Relaxed structures from a DFT study of the gas-phase reaction MoO2Br2 + SiH3NHSiH3 → MoO2(N(SiH3)2)Br + HBr; second reactant: a molecular model of an imide bridge, surface modeled: silicon nitride

They can include metastable forms and fragments. Learned potentials proposed many of the starting structures.

A free molecule (1 Br, 6 H, 1 Mo, 1 N, 2 O and 2 Si atoms, singlet), relaxed in ωB97X-D3(BJ):
13
pbc="F F F"
Mo 0.729 -1.628 0.258
Br 0.739 -2.092 2.621
O 2.285 -1.664 -0.348
O -0.213 -2.739 -0.556
Si -1.705 0.191 -0.603
H -2.111 1.615 -0.496
H -1.796 -0.262 -2.01
H -2.563 -0.65 0.263
N -0.043 0.087 -0.055
Si 0.963 1.5 0.176
H 2.19 1.058 0.88
H 0.222 2.48 1.005
H 1.305 2.105 -1.135
